Relaxed surfaces of IrPd3Sb4 (P-3m1)

Miller indices refer to the conventional cell with roughly a = 4.1 Å, c = 11.2 Å. A slab's termination, or an adsorbate's site, needn't be the most stable one. Unless it was free, the lattice is the bulk crystal's, which may come from another functional.

A (10-11) slab (6 Ir, 18 Pd and 24 Sb atoms), relaxed in RPBE:
48
Lattice="4.1658 0 0 0 23.8523 0 0 0 24.6361" pbc="T T F"
Sb 2.083 4.44 7.397
Sb 0 16.382 7.579
Sb 2.083 0.865 8.035
Pd 0 2.841 8.033
Pd 2.083 14.596 8.191
Sb 0 12.995 8.683
Sb 2.083 9.755 8.831
Pd 0 5.419 9.015
Pd 2.083 17.315 9.104
Sb 0 21.758 9.197
Ir 0 0.622 9.735
Pd 0 8.102 9.778
Pd 2.083 20.065 10.059
Ir 0 10.844 10.236
Sb 2.083 6.441 10.326
Sb 0 18.369 10.431
Sb 0 3.158 10.718
Sb 2.083 15.161 10.802
Ir 2.083 22.743 10.797
Pd 0 13.467 11.459
Pd 2.083 1.527 11.658
Sb 2.083 11.628 11.877
Pd 2.083 4.326 12.318
Sb 0 9.032 12.325
Pd 0 16.252 12.318
Sb 0 23.472 12.311
Sb 2.083 20.877 12.759
Pd 2.083 7.125 12.978
Pd 0 19.038 13.177
Ir 2.083 9.761 13.839
Sb 2.083 17.344 13.835
Sb 0 5.494 13.918
Sb 0 14.135 14.206
Sb 2.083 2.211 14.31
Ir 0 21.661 14.4
Pd 2.083 12.439 14.577
Pd 0 0.55 14.858
Ir 0 8.03 14.901
Sb 0 10.746 15.439
Pd 2.083 15.189 15.532
Pd 0 3.233 15.621
Sb 2.083 22.749 15.805
Sb 0 19.509 15.953
Pd 2.083 17.908 16.445
Pd 0 5.812 16.603
Sb 2.083 7.787 16.602
Sb 0 16.122 17.057
Sb 2.083 4.213 17.239

A (10-11) slab with H added as an adsorbate (1 H, 12 Ir, 36 Pd and 48 Sb atoms), relaxed in RPBE with the first 50 atoms held:
97
Lattice="8.3317 0 0 0 23.8523 0 0 0 24.6361" pbc="T T F"
Sb 2.083 4.44 6.147
Sb 6.249 4.44 6.147
Sb 0 16.382 6.329
Sb 4.166 16.382 6.329
Sb 2.083 0.865 6.785
Sb 6.249 0.865 6.785
Pd 0 2.841 6.783
Pd 4.166 2.841 6.783
Pd 2.083 14.596 6.941
Pd 6.249 14.596 6.941
Sb 0 12.995 7.433
Sb 4.166 12.995 7.433
Sb 2.083 9.755 7.581
Sb 6.249 9.755 7.581
Pd 0 5.419 7.765
Pd 4.166 5.419 7.765
Pd 2.083 17.315 7.854
Pd 6.249 17.315 7.854
Sb 0 21.758 7.947
Sb 4.166 21.758 7.947
Ir 0 0.622 8.485
Ir 4.166 0.622 8.485
Pd 0 8.102 8.528
Pd 4.166 8.102 8.528
Pd 2.083 20.065 8.809
Pd 6.249 20.065 8.809
Ir 0 10.844 8.986
Ir 4.166 10.844 8.986
Sb 2.083 6.441 9.076
Sb 6.249 6.441 9.076
Sb 0 18.369 9.181
Sb 4.166 18.369 9.181
Sb 0 3.158 9.468
Sb 4.166 3.158 9.468
Ir 2.083 22.743 9.547
Ir 6.249 22.743 9.547
Sb 2.083 15.161 9.552
Sb 6.249 15.161 9.552
Pd 0 13.467 10.209
Pd 4.166 13.467 10.209
Pd 2.083 1.527 10.408
Pd 6.249 1.527 10.408
Sb 2.083 11.628 10.627
Sb 6.249 11.628 10.627
Pd 2.083 4.326 11.068
Pd 6.249 4.326 11.068
Pd 0 16.252 11.068
Pd 4.166 16.252 11.068
Sb 0 23.472 11.061
Sb 4.166 23.472 11.061
Sb 0.005 9.032 11.072
Sb 4.161 9.032 11.072
Sb 2.083 20.865 11.504
Sb 6.249 20.88 11.515
Pd 2.083 7.097 11.736
Pd 6.249 7.129 11.725
Pd 4.171 19.04 11.935
Pd 8.327 19.04 11.935
Ir 2.083 9.756 12.601
Ir 6.249 9.756 12.6
Sb 2.083 17.343 12.591
Sb 6.249 17.336 12.591
Sb 4.195 5.508 12.668
Sb 8.303 5.508 12.668
Sb 2.083 2.061 13.01
Sb 4.167 14.173 12.959
Sb 8.33 14.173 12.959
Sb 6.249 2.398 13.14
Ir 0.016 21.673 13.154
Ir 4.15 21.673 13.154
Pd 2.083 12.46 13.288
Pd 6.249 12.458 13.291
Pd 4.291 0.595 13.582
Pd 8.206 0.595 13.582
Ir 0.033 8.022 13.652
Ir 4.133 8.022 13.652
Sb 0.004 10.791 14.176
Sb 4.162 10.791 14.176
Pd 2.083 15.193 14.311
Pd 6.249 15.193 14.316
Pd 0.21 3.262 14.453
Pd 3.956 3.262 14.453
Sb 2.083 22.839 14.514
Sb 6.249 22.711 14.566
Sb 0.006 19.522 14.711
Sb 4.159 19.522 14.711
Pd 2.083 17.919 15.198
Pd 6.249 17.929 15.193
Pd 4.779 5.776 15.323
Pd 7.719 5.776 15.323
Sb 2.083 7.83 15.321
Sb 6.249 8.081 15.328
Sb 2.083 4.814 15.757
Sb 4.167 16.153 15.828
Sb 8.331 16.153 15.828
Sb 6.249 3.71 16.056
H 2.083 4.42 17.446

A (10-11) slab with H added as an adsorbate (1 H, 12 Ir, 36 Pd and 48 Sb atoms), relaxed in RPBE with the first 50 atoms held:
97
Lattice="8.3317 0 0 0 23.8523 0 0 0 24.6361" pbc="T T F"
Sb 2.083 4.44 6.147
Sb 6.249 4.44 6.147
Sb 0 16.382 6.329
Sb 4.166 16.382 6.329
Sb 2.083 0.865 6.785
Sb 6.249 0.865 6.785
Pd 0 2.841 6.783
Pd 4.166 2.841 6.783
Pd 2.083 14.596 6.941
Pd 6.249 14.596 6.941
Sb 0 12.995 7.433
Sb 4.166 12.995 7.433
Sb 2.083 9.755 7.581
Sb 6.249 9.755 7.581
Pd 0 5.419 7.765
Pd 4.166 5.419 7.765
Pd 2.083 17.315 7.854
Pd 6.249 17.315 7.854
Sb 0 21.758 7.947
Sb 4.166 21.758 7.947
Ir 0 0.622 8.485
Ir 4.166 0.622 8.485
Pd 0 8.102 8.528
Pd 4.166 8.102 8.528
Pd 2.083 20.065 8.809
Pd 6.249 20.065 8.809
Ir 0 10.844 8.986
Ir 4.166 10.844 8.986
Sb 2.083 6.441 9.076
Sb 6.249 6.441 9.076
Sb 0 18.369 9.181
Sb 4.166 18.369 9.181
Sb 0 3.158 9.468
Sb 4.166 3.158 9.468
Ir 2.083 22.743 9.547
Ir 6.249 22.743 9.547
Sb 2.083 15.161 9.552
Sb 6.249 15.161 9.552
Pd 0 13.467 10.209
Pd 4.166 13.467 10.209
Pd 2.083 1.527 10.408
Pd 6.249 1.527 10.408
Sb 2.083 11.628 10.627
Sb 6.249 11.628 10.627
Pd 2.083 4.326 11.068
Pd 6.249 4.326 11.068
Pd 0 16.252 11.068
Pd 4.166 16.252 11.068
Sb 0 23.472 11.061
Sb 4.166 23.472 11.061
Sb 0 9.02 11.068
Sb 4.166 9.023 11.066
Sb 2.079 20.862 11.5
Sb 6.253 20.862 11.5
Pd 2.081 7.107 11.74
Pd 6.251 7.107 11.74
Pd 0 19.024 11.946
Pd 4.166 19.023 11.935
Ir 2.082 9.753 12.586
Ir 6.25 9.753 12.586
Sb 2.083 17.327 12.589
Sb 6.249 17.327 12.589
Sb 0 5.468 12.676
Sb 4.166 5.474 12.674
Sb 2.11 2.235 13.039
Sb 6.222 2.235 13.039
Sb 0 14.15 12.954
Sb 4.166 14.151 12.952
Ir 0 21.648 13.144
Ir 4.166 21.64 13.129
Pd 2.085 12.439 13.312
Pd 6.247 12.439 13.312
Pd 4.166 0.539 13.607
Ir 0 8.017 13.64
Ir 4.166 8.033 13.636
Pd 0 0.54 13.663
Sb 0 10.748 14.171
Sb 4.166 10.748 14.173
Pd 2.085 15.175 14.301
Pd 6.247 15.175 14.301
Pd 4.166 3.224 14.418
Pd 0 3.141 14.506
Sb 2.097 22.723 14.555
Sb 6.235 22.723 14.555
Sb 0 19.524 14.739
Sb 4.166 19.51 14.723
H 0 1.491 15.128
Pd 2.08 17.902 15.187
Pd 6.252 17.902 15.187
Pd 0 5.778 15.336
Pd 4.166 5.826 15.344
Sb 2.076 7.788 15.337
Sb 6.255 7.788 15.337
Sb 0 16.133 15.815
Sb 4.166 16.143 15.818
Sb 2.103 4.221 16.03
Sb 6.229 4.221 16.03

A (10-11) slab with H added as an adsorbate (1 H, 12 Ir, 36 Pd and 48 Sb atoms), relaxed in RPBE with the first 50 atoms held:
97
Lattice="8.3317 0 0 0 23.8523 0 0 0 24.6361" pbc="T T F"
Sb 2.083 4.44 6.147
Sb 6.249 4.44 6.147
Sb 0 16.382 6.329
Sb 4.166 16.382 6.329
Sb 2.083 0.865 6.785
Sb 6.249 0.865 6.785
Pd 0 2.841 6.783
Pd 4.166 2.841 6.783
Pd 2.083 14.596 6.941
Pd 6.249 14.596 6.941
Sb 0 12.995 7.433
Sb 4.166 12.995 7.433
Sb 2.083 9.755 7.581
Sb 6.249 9.755 7.581
Pd 0 5.419 7.765
Pd 4.166 5.419 7.765
Pd 2.083 17.315 7.854
Pd 6.249 17.315 7.854
Sb 0 21.758 7.947
Sb 4.166 21.758 7.947
Ir 0 0.622 8.485
Ir 4.166 0.622 8.485
Pd 0 8.102 8.528
Pd 4.166 8.102 8.528
Pd 2.083 20.065 8.809
Pd 6.249 20.065 8.809
Ir 0 10.844 8.986
Ir 4.166 10.844 8.986
Sb 2.083 6.441 9.076
Sb 6.249 6.441 9.076
Sb 0 18.369 9.181
Sb 4.166 18.369 9.181
Sb 0 3.158 9.468
Sb 4.166 3.158 9.468
Ir 2.083 22.743 9.547
Ir 6.249 22.743 9.547
Sb 2.083 15.161 9.552
Sb 6.249 15.161 9.552
Pd 0 13.467 10.209
Pd 4.166 13.467 10.209
Pd 2.083 1.527 10.408
Pd 6.249 1.527 10.408
Sb 2.083 11.628 10.627
Sb 6.249 11.628 10.627
Pd 2.083 4.326 11.068
Pd 6.249 4.326 11.068
Pd 0 16.252 11.068
Pd 4.166 16.252 11.068
Sb 0 23.472 11.061
Sb 4.166 23.472 11.061
Sb 0.004 9.028 11.077
Sb 4.166 9.033 11.07
Sb 2.084 20.879 11.516
Sb 6.25 20.865 11.501
Pd 2.074 7.126 11.722
Pd 6.259 7.115 11.724
Pd 0.004 19.042 11.932
Pd 4.162 19.041 11.933
Ir 6.254 9.742 12.605
Ir 2.087 9.759 12.599
Sb 2.082 17.339 12.592
Sb 6.25 17.343 12.589
Sb 4.162 5.506 12.675
Sb 8.326 5.505 12.678
Sb 6.254 2.116 13.018
Sb 0.003 14.165 12.957
Sb 4.158 14.174 12.961
Sb 2.087 2.332 13.076
Ir 4.188 21.676 13.157
Ir 8.311 21.676 13.159
Pd 2.085 12.452 13.307
Pd 6.24 12.464 13.271
Pd 0.092 0.593 13.589
Pd 4.079 0.597 13.594
Ir 4.191 8.01 13.641
Ir 8.313 7.992 13.683
Sb 4.185 10.779 14.174
Sb 8.311 10.771 14.174
Pd 2.077 15.193 14.315
Pd 6.25 15.192 14.306
Pd 4.333 3.315 14.371
Pd 8.186 3.319 14.37
Sb 6.249 22.82 14.534
Sb 2.087 22.721 14.556
Sb 4.172 19.522 14.71
Sb 8.325 19.52 14.709
Pd 2.084 17.928 15.196
Pd 6.248 17.917 15.197
Pd 3.576 5.783 15.329
Sb 6.234 7.637 15.328
Sb 2.088 8.149 15.308
Pd 0.566 5.862 15.468
Sb 4.164 16.146 15.824
Sb 8.33 16.151 15.828
Sb 6.248 4.655 15.852
Sb 2.045 3.71 16.063
H 1.088 5.391 16.962

A (10-11) slab (12 Ir, 36 Pd and 48 Sb atoms), relaxed in RPBE with the first 50 atoms held:
96
Lattice="8.3317 0 0 0 23.8523 0 0 0 24.6361" pbc="T T F"
Sb 2.083 4.44 6.147
Sb 6.249 4.44 6.147
Sb 0 16.382 6.329
Sb 4.166 16.382 6.329
Sb 2.083 0.865 6.785
Sb 6.249 0.865 6.785
Pd 0 2.841 6.783
Pd 4.166 2.841 6.783
Pd 2.083 14.596 6.941
Pd 6.249 14.596 6.941
Sb 0 12.995 7.433
Sb 4.166 12.995 7.433
Sb 2.083 9.755 7.581
Sb 6.249 9.755 7.581
Pd 0 5.419 7.765
Pd 4.166 5.419 7.765
Pd 2.083 17.315 7.854
Pd 6.249 17.315 7.854
Sb 0 21.758 7.947
Sb 4.166 21.758 7.947
Ir 0 0.622 8.485
Ir 4.166 0.622 8.485
Pd 0 8.102 8.528
Pd 4.166 8.102 8.528
Pd 2.083 20.065 8.809
Pd 6.249 20.065 8.809
Ir 0 10.844 8.986
Ir 4.166 10.844 8.986
Sb 2.083 6.441 9.076
Sb 6.249 6.441 9.076
Sb 0 18.369 9.181
Sb 4.166 18.369 9.181
Sb 0 3.158 9.468
Sb 4.166 3.158 9.468
Ir 2.083 22.743 9.547
Ir 6.249 22.743 9.547
Sb 2.083 15.161 9.552
Sb 6.249 15.161 9.552
Pd 0 13.467 10.209
Pd 4.166 13.467 10.209
Pd 2.083 1.527 10.408
Pd 6.249 1.527 10.408
Sb 2.083 11.628 10.627
Sb 6.249 11.628 10.627
Pd 2.083 4.326 11.068
Pd 6.249 4.326 11.068
Pd 0 16.252 11.068
Pd 4.166 16.252 11.068
Sb 0 23.472 11.061
Sb 4.166 23.472 11.061
Sb 0.004 9.028 11.069
Sb 4.162 9.028 11.069
Sb 2.083 20.859 11.495
Sb 6.249 20.883 11.518
Pd 2.083 7.118 11.726
Pd 6.249 7.127 11.723
Pd 4.173 19.041 11.932
Pd 8.324 19.041 11.932
Ir 2.083 9.762 12.603
Ir 6.249 9.768 12.585
Sb 2.083 17.344 12.59
Sb 6.249 17.336 12.591
Sb 0.003 5.505 12.69
Sb 4.163 5.505 12.69
Sb 2.083 2.055 13.007
Sb 4.168 14.169 12.959
Sb 8.329 14.169 12.959
Sb 6.249 2.398 13.129
Ir 0.03 21.672 13.156
Ir 4.136 21.672 13.156
Pd 2.083 12.459 13.293
Pd 6.249 12.455 13.303
Pd 4.302 0.595 13.584
Pd 8.196 0.595 13.584
Ir 0.012 8.029 13.642
Ir 4.154 8.029 13.642
Sb 0.006 10.778 14.177
Sb 4.16 10.778 14.177
Pd 2.083 15.191 14.307
Pd 6.249 15.191 14.315
Pd 0.234 3.297 14.409
Pd 3.932 3.297 14.409
Sb 2.083 22.836 14.523
Sb 6.249 22.69 14.563
Sb 0.01 19.518 14.707
Sb 4.156 19.518 14.707
Pd 2.083 17.913 15.2
Pd 6.249 17.929 15.195
Pd 4.754 5.785 15.335
Pd 7.744 5.785 15.335
Sb 2.083 7.696 15.29
Sb 6.249 8.07 15.341
Sb 4.168 16.147 15.827
Sb 8.33 16.147 15.827
Sb 2.083 4.738 15.874
Sb 6.249 3.722 16.019

A (10-11) slab with S added as an adsorbate (12 Ir, 36 Pd, 1 S and 48 Sb atoms), relaxed in RPBE with the first 50 atoms held:
97
Lattice="8.3317 0 0 0 23.8523 0 0 0 24.6361" pbc="T T F"
Sb 2.083 4.44 6.147
Sb 6.249 4.44 6.147
Sb 0 16.382 6.329
Sb 4.166 16.382 6.329
Sb 2.083 0.865 6.785
Sb 6.249 0.865 6.785
Pd 0 2.841 6.783
Pd 4.166 2.841 6.783
Pd 2.083 14.596 6.941
Pd 6.249 14.596 6.941
Sb 0 12.995 7.433
Sb 4.166 12.995 7.433
Sb 2.083 9.755 7.581
Sb 6.249 9.755 7.581
Pd 0 5.419 7.765
Pd 4.166 5.419 7.765
Pd 2.083 17.315 7.854
Pd 6.249 17.315 7.854
Sb 0 21.758 7.947
Sb 4.166 21.758 7.947
Ir 0 0.622 8.485
Ir 4.166 0.622 8.485
Pd 0 8.102 8.528
Pd 4.166 8.102 8.528
Pd 2.083 20.065 8.809
Pd 6.249 20.065 8.809
Ir 0 10.844 8.986
Ir 4.166 10.844 8.986
Sb 2.083 6.441 9.076
Sb 6.249 6.441 9.076
Sb 0 18.369 9.181
Sb 4.166 18.369 9.181
Sb 0 3.158 9.468
Sb 4.166 3.158 9.468
Ir 2.083 22.743 9.547
Ir 6.249 22.743 9.547
Sb 2.083 15.161 9.552
Sb 6.249 15.161 9.552
Pd 0 13.467 10.209
Pd 4.166 13.467 10.209
Pd 2.083 1.527 10.408
Pd 6.249 1.527 10.408
Sb 2.083 11.628 10.627
Sb 6.249 11.628 10.627
Pd 2.083 4.326 11.068
Pd 6.249 4.326 11.068
Pd 0 16.252 11.068
Pd 4.166 16.252 11.068
Sb 0 23.472 11.061
Sb 4.166 23.472 11.061
Sb 0.001 9.027 11.069
Sb 4.163 9.027 11.071
Sb 2.092 20.858 11.498
Sb 6.241 20.881 11.521
Pd 2.082 7.117 11.724
Pd 6.244 7.128 11.723
Pd 4.171 19.012 11.923
Pd 8.324 19.038 11.896
Ir 2.083 9.759 12.602
Ir 6.247 9.767 12.588
Sb 0 5.505 12.69
Sb 4.162 5.501 12.692
Sb 2.086 17.339 12.689
Sb 6.245 17.336 12.691
Sb 0 14.206 12.931
Sb 4.174 14.173 12.918
Sb 2.081 2.056 13.009
Sb 6.238 2.386 13.13
Ir 0.032 21.688 13.13
Ir 4.14 21.613 13.195
Pd 2.077 12.473 13.259
Pd 6.262 12.466 13.276
Pd 4.288 0.566 13.58
Pd 8.193 0.602 13.581
Ir 0.011 8.031 13.638
Ir 4.147 8.026 13.645
Sb 0.01 10.79 14.168
Sb 4.157 10.781 14.155
Pd 0.229 3.292 14.412
Pd 3.934 3.285 14.413
Pd 2.143 15.146 14.409
Pd 6.202 15.151 14.416
Sb 2.086 22.817 14.531
Sb 0.006 19.542 14.635
Sb 6.247 22.681 14.569
Sb 4.151 19.388 14.685
Pd 4.75 5.781 15.335
Pd 7.741 5.785 15.331
Sb 2.076 7.692 15.292
Sb 6.247 8.07 15.337
Pd 2.022 17.886 15.334
Pd 6.296 17.901 15.332
Sb 2.082 4.729 15.875
Sb 4.17 16.169 15.944
Sb 6.248 3.722 16.021
Sb 0.009 15.191 16.06
S 0.003 17.439 16.968

A (10-11) slab with S added as an adsorbate (12 Ir, 36 Pd, 1 S and 48 Sb atoms), relaxed in RPBE with the first 50 atoms held:
97
Lattice="8.3317 0 0 0 23.8523 0 0 0 24.6361" pbc="T T F"
Sb 2.083 4.44 6.147
Sb 6.249 4.44 6.147
Sb 0 16.382 6.329
Sb 4.166 16.382 6.329
Sb 2.083 0.865 6.785
Sb 6.249 0.865 6.785
Pd 0 2.841 6.783
Pd 4.166 2.841 6.783
Pd 2.083 14.596 6.941
Pd 6.249 14.596 6.941
Sb 0 12.995 7.433
Sb 4.166 12.995 7.433
Sb 2.083 9.755 7.581
Sb 6.249 9.755 7.581
Pd 0 5.419 7.765
Pd 4.166 5.419 7.765
Pd 2.083 17.315 7.854
Pd 6.249 17.315 7.854
Sb 0 21.758 7.947
Sb 4.166 21.758 7.947
Ir 0 0.622 8.485
Ir 4.166 0.622 8.485
Pd 0 8.102 8.528
Pd 4.166 8.102 8.528
Pd 2.083 20.065 8.809
Pd 6.249 20.065 8.809
Ir 0 10.844 8.986
Ir 4.166 10.844 8.986
Sb 2.083 6.441 9.076
Sb 6.249 6.441 9.076
Sb 0 18.369 9.181
Sb 4.166 18.369 9.181
Sb 0 3.158 9.468
Sb 4.166 3.158 9.468
Ir 2.083 22.743 9.547
Ir 6.249 22.743 9.547
Sb 2.083 15.161 9.552
Sb 6.249 15.161 9.552
Pd 0 13.467 10.209
Pd 4.166 13.467 10.209
Pd 2.083 1.527 10.408
Pd 6.249 1.527 10.408
Sb 2.083 11.628 10.627
Sb 6.249 11.628 10.627
Pd 2.083 4.326 11.068
Pd 6.249 4.326 11.068
Pd 0 16.252 11.068
Pd 4.166 16.252 11.068
Sb 0 23.472 11.061
Sb 4.166 23.472 11.061
Sb 0.002 9.03 11.071
Sb 4.164 9.03 11.071
Sb 2.083 20.835 11.488
Sb 6.249 20.882 11.516
Pd 2.083 7.119 11.722
Pd 6.249 7.134 11.719
Pd 4.199 19.047 11.935
Pd 8.298 19.047 11.935
Sb 6.249 17.294 12.533
Ir 2.083 9.763 12.605
Ir 6.249 9.773 12.594
Sb 2.083 17.343 12.609
Sb 4.169 5.503 12.688
Sb 8.329 5.503 12.688
Sb 2.083 2.09 13.004
Sb 0.001 14.193 12.954
Sb 4.165 14.193 12.954
Sb 6.249 2.352 13.124
Ir 0.021 21.665 13.141
Ir 4.145 21.665 13.141
Pd 2.083 12.472 13.271
Pd 6.249 12.478 13.285
Pd 4.26 0.584 13.589
Pd 8.238 0.584 13.589
Ir 0.016 8.029 13.639
Ir 4.15 8.029 13.639
Sb 0.008 10.783 14.166
Sb 4.158 10.783 14.166
Pd 2.083 15.19 14.331
Pd 6.249 15.193 14.34
Pd 0.211 3.29 14.405
Pd 3.955 3.29 14.405
Sb 2.083 22.842 14.543
Sb 6.249 22.653 14.552
Sb 0.077 19.608 14.818
Sb 4.089 19.608 14.818
Pd 6.249 17.883 15.129
Pd 4.755 5.784 15.332
Pd 7.743 5.784 15.332
Sb 2.083 7.681 15.289
Sb 6.249 8.075 15.335
Pd 2.083 17.872 15.299
Sb 2.083 4.718 15.867
Sb 0.004 16.143 15.858
Sb 4.161 16.143 15.858
Sb 6.249 3.724 16.027
S 6.249 19.924 16.389

A (10-11) slab with S added as an adsorbate (12 Ir, 36 Pd, 1 S and 48 Sb atoms), relaxed in RPBE with the first 50 atoms held:
97
Lattice="8.3317 0 0 0 23.8523 0 0 0 24.6361" pbc="T T F"
Sb 2.083 4.44 6.147
Sb 6.249 4.44 6.147
Sb 0 16.382 6.329
Sb 4.166 16.382 6.329
Sb 2.083 0.865 6.785
Sb 6.249 0.865 6.785
Pd 0 2.841 6.783
Pd 4.166 2.841 6.783
Pd 2.083 14.596 6.941
Pd 6.249 14.596 6.941
Sb 0 12.995 7.433
Sb 4.166 12.995 7.433
Sb 2.083 9.755 7.581
Sb 6.249 9.755 7.581
Pd 0 5.419 7.765
Pd 4.166 5.419 7.765
Pd 2.083 17.315 7.854
Pd 6.249 17.315 7.854
Sb 0 21.758 7.947
Sb 4.166 21.758 7.947
Ir 0 0.622 8.485
Ir 4.166 0.622 8.485
Pd 0 8.102 8.528
Pd 4.166 8.102 8.528
Pd 2.083 20.065 8.809
Pd 6.249 20.065 8.809
Ir 0 10.844 8.986
Ir 4.166 10.844 8.986
Sb 2.083 6.441 9.076
Sb 6.249 6.441 9.076
Sb 0 18.369 9.181
Sb 4.166 18.369 9.181
Sb 0 3.158 9.468
Sb 4.166 3.158 9.468
Ir 2.083 22.743 9.547
Ir 6.249 22.743 9.547
Sb 2.083 15.161 9.552
Sb 6.249 15.161 9.552
Pd 0 13.467 10.209
Pd 4.166 13.467 10.209
Pd 2.083 1.527 10.408
Pd 6.249 1.527 10.408
Sb 2.083 11.628 10.627
Sb 6.249 11.628 10.627
Pd 2.083 4.326 11.068
Pd 6.249 4.326 11.068
Pd 0 16.252 11.068
Pd 4.166 16.252 11.068
Sb 0 23.472 11.061
Sb 4.166 23.472 11.061
Sb 0 9.024 11.072
Sb 4.166 9.023 11.072
Sb 2.083 20.881 11.517
Sb 6.249 20.864 11.499
Pd 2.083 7.124 11.727
Pd 6.249 7.11 11.739
Pd 0.003 19.041 11.931
Pd 4.162 19.041 11.931
Ir 6.249 9.748 12.607
Ir 2.083 9.759 12.59
Sb 2.083 17.34 12.592
Sb 6.249 17.34 12.589
Sb 0.012 5.504 12.715
Sb 4.155 5.505 12.715
Sb 6.248 2.116 13.015
Sb 0.006 14.176 12.959
Sb 4.161 14.176 12.959
Sb 2.082 2.341 13.054
Ir 4.189 21.673 13.157
Ir 8.309 21.674 13.156
Pd 2.083 12.454 13.302
Pd 6.249 12.467 13.272
Pd 0.095 0.591 13.586
Pd 4.07 0.591 13.586
Ir 4.19 8.029 13.658
Ir 8.307 8.028 13.658
Sb 4.184 10.783 14.17
Sb 8.314 10.783 14.169
Pd 2.083 15.195 14.317
Pd 6.249 15.191 14.311
Pd 4.327 3.299 14.395
Pd 8.17 3.299 14.395
Sb 6.248 22.832 14.526
Sb 2.083 22.722 14.555
Sb 4.174 19.52 14.708
Sb 8.324 19.52 14.708
Pd 2.083 17.929 15.196
Pd 6.249 17.917 15.197
Sb 6.248 7.631 15.319
Sb 2.083 8.16 15.311
Pd 0.601 5.802 15.371
Pd 3.563 5.803 15.371
Sb 0.001 16.151 15.828
Sb 4.166 16.152 15.828
Sb 6.248 4.638 15.856
Sb 2.082 3.636 16.166
S 2.084 5.811 17.388
